Relaxed structures: R-3m Ba3As2O8(01-12) on F-43m ZnSe(110)

1 cell of Ba3As2O8(01-12) on 2 of ZnSe(110), with [2-1-10] along [001]; the film is strained by +2.2% and −1.9% in the plane and +0.0% along its normal. The learned potential PET-MAD placed the film on the substrate, for up to three pairs of terminations. DFT then relaxed up to 6 Å on each side of the interface, with the rest of the substrate held and the rest of the film rigid, and the same atoms of each slab alone.

The strained slab of R-3m Ba3As2O8(01-12) alone (8 As, 12 Ba and 32 O atoms), relaxed in r2SCAN+rVV10:
52
Lattice="0 5.6447 0 -7.9828 0 0 0 0 32" pbc="T T F"
O -0.744 5.145 7.115
Ba -0.058 2.435 7.606
O -3.488 4.838 7.814
As -1.928 5.161 8.317
O -6.402 1.104 9.144
O -1.802 1.016 9.157
O -6.447 3.881 9.178
Ba -4.08 2.595 9.343
O -1.565 3.902 9.444
As -6.219 5.321 10.039
O -4.685 5.293 10.762
Ba -7.966 2.506 11.172
O -7.409 5.365 11.265
O -2.867 2.48 11.724
Ba -2.279 5.325 11.837
O -5.597 2.529 12.226
As -4.068 2.504 12.927
O -0.614 1.126 13.612
O -0.561 3.858 13.588
Ba -6.223 5.322 13.758
O -3.906 1.145 13.931
O -3.845 3.876 13.909
As -0.398 2.5 14.594
O -6.855 2.559 15.321
Ba -2.174 5.324 15.618
O -1.597 2.47 15.801
O -5.036 5.357 16.224
Ba -4.458 2.503 16.41
O -7.763 5.279 16.714
As -6.234 5.327 17.434
O -2.726 1.036 18.095
O -2.779 3.948 18.119
Ba -0.405 2.499 18.265
O -6.01 1.054 18.416
O -6.071 3.967 18.438
As -2.563 5.322 19.101
O -1.03 5.305 19.797
Ba -4.36 2.507 20.173
O -3.759 5.34 20.312
O -7.22 2.494 20.767
Ba -6.653 5.325 20.858
O -1.965 2.496 21.225
As -0.446 2.5 21.978
O -4.999 1.108 22.701
O -5.013 3.903 22.691
Ba -2.586 5.322 22.717
O -0.251 1.067 22.865
O -0.248 3.938 22.854
As -4.746 2.51 23.679
O -3.141 2.525 24.138
Ba -6.605 5.331 24.397
O -5.923 2.507 24.893
